Relaxed structures: In0.5Ga0.5As/InAs0.1875P0.8125 on InP(001)

Each layer is strained to the substrate's lattice, and an alloy is one quasirandom cell.

A superlattice of the two layers (As29Ga12In36P19), relaxed in r2SCAN:
96
Lattice="8.3226 0 0 0 8.3226 0 0 0 35.4358" pbc="T T T"
Ga 4.187 4.181 0.653
Ga 8.292 4.227 0.685
Ga 4.179 8.299 0.66
In 8.306 8.263 0.732
As 2.088 4.177 1.975
As 6.228 4.25 2.072
As 2.209 8.32 2.103
As 6.113 8.229 2.18
In 2.128 2.131 3.6
In 6.203 2.114 3.609
In 2.129 6.203 3.617
Ga 6.185 6.201 3.575
As 8.203 6.241 4.979
As 0.007 2.074 5.11
As 4.278 6.137 5.127
As 4.164 2.192 5.239
Ga 4.205 4.2 6.637
In 8.284 4.2 6.614
In 4.199 8.292 6.637
In 8.277 8.276 6.624
As 2.185 4.268 8.03
As 6.141 4.164 8.149
As 2.075 8.213 8.148
As 6.241 0.007 8.267
In 2.117 2.115 9.545
Ga 2.123 6.202 9.535
Ga 6.203 2.122 9.571
Ga 6.21 6.21 9.551
As 0.006 6.134 10.841
As 8.22 2.196 10.953
As 4.166 6.239 10.964
As 4.264 2.08 11.076
In 8.289 8.29 12.339
Ga 4.19 4.197 12.381
Ga 8.289 4.204 12.354
Ga 4.206 8.283 12.391
As 2.171 0.004 13.747
As 2.072 4.165 13.673
As 6.246 4.272 13.779
As 6.163 8.214 13.876
In 2.1 2.104 15.289
In 6.227 2.113 15.286
In 2.088 6.226 15.284
Ga 6.229 6.211 15.302
As 8.224 6.231 16.745
As 8.321 2.091 16.834
As 4.256 6.208 16.757
As 4.166 2.11 16.87
In 4.222 8.286 18.342
In 4.173 4.198 18.42
In 8.31 4.185 18.391
In 8.259 8.3 18.355
As 2.085 8.288 19.849
P 2.077 4.195 19.868
P 6.245 4.177 19.884
P 6.234 8.306 19.894
In 2.122 2.115 21.341
In 6.204 2.089 21.332
In 2.079 6.207 21.429
In 6.243 6.232 21.385
P 4.168 2.097 22.858
As 8.319 2.093 22.857
P 4.175 6.226 22.876
P 8.308 6.224 22.879
In 4.199 0.004 24.32
In 4.166 4.158 24.37
In 8.319 4.193 24.407
In 8.282 8.285 24.359
P 2.089 4.166 25.863
P 6.234 4.164 25.859
As 2.088 8.319 25.859
P 6.233 8.318 25.857
In 6.244 2.084 27.327
In 6.238 6.236 27.335
In 2.077 2.119 27.376
In 2.082 6.204 27.384
P 4.176 2.086 28.819
P 8.306 2.094 28.831
P 4.175 6.235 28.822
P 8.307 6.227 28.836
In 8.284 0.002 30.289
In 4.17 4.164 30.291
In 8.313 4.156 30.335
In 4.194 8.319 30.279
As 2.084 0.002 31.818
P 2.104 4.156 31.777
P 6.218 4.164 31.783
P 6.234 8.314 31.8
In 6.183 2.089 33.248
In 2.143 2.137 33.324
In 2.101 6.181 33.312
In 6.221 6.226 33.273
P 8.311 6.146 34.737
P 4.194 2.082 34.848
As 8.294 2.174 34.779
P 4.173 6.238 34.807
